Relaxed crystal structures

Sr2NiH4 (C2/c), relaxed in r2SCAN:
{"group": "C2/c", "cell": {"a": 16.081, "b": 7.445, "c": 7.557, "beta": 110.65}, "sites": [["Sr", "8f", 0.2575, 0.4941, 0.0799], ["Sr", "4e", 0, -0.0071, 0.25], ["Sr", "4e", 0, 0.5043, 0.25], ["Ni", "8f", 0.1163, 0.2314, 0.0859], ["H", "8f", 0.1767, 0.3212, 0.2793], ["H", "8f", 0.1355, 0.2767, 0.8967], ["H", "8f", 0.0115, 0.2611, 0.0242], ["H", "8f", 0.1275, 0.0164, 0.0949]]}

Sr2NiH4 (P213), relaxed in r2SCAN:
{"group": "P2_13", "cell": {"a": 7.553}, "sites": [["Sr", "4a", 0.2734, 0.2734, 0.2734], ["Sr", "4a", 0.714, 0.714, 0.714], ["Ni", "4a", 0.0207, 0.0207, 0.0207], ["H", "4a", 0.9019, 0.9019, 0.9019], ["H", "12b", 0.0247, 0.5116, 0.2721]]}

Sr2NiH4 (P-3m1), relaxed in r2SCAN:
{"group": "P-3m1", "cell": {"a": 5.284, "c": 8.242}, "sites": [["Sr", "1a", 0, 0, 0], ["Sr", "1b", 0, 0, 0.5], ["Sr", "2d", "1/3", "2/3", 0.7526], ["Ni", "2d", "1/3", "2/3", 0.2686], ["H", "2d", "1/3", "2/3", 0.4578], ["H", "6i", 0.1633, 0.8367, 0.2359]]}

Sr2NiH4 (C2/m), relaxed in r2SCAN:
{"group": "C2/m", "cell": {"a": 9.78, "b": 5.221, "c": 8.749, "beta": 107.1}, "sites": [["Sr", "4i", 0.6358, 0, 0.3814], ["Sr", "4i", 0.1217, 0, 0.8705], ["Ni", "4i", 0.216, 0, 0.2433], ["H", "4i", 0.3798, 0, 0.3246], ["H", "4i", 0.1327, 0, 0.3791], ["H", "8j", 0.1484, 0.2397, 0.1353]]}
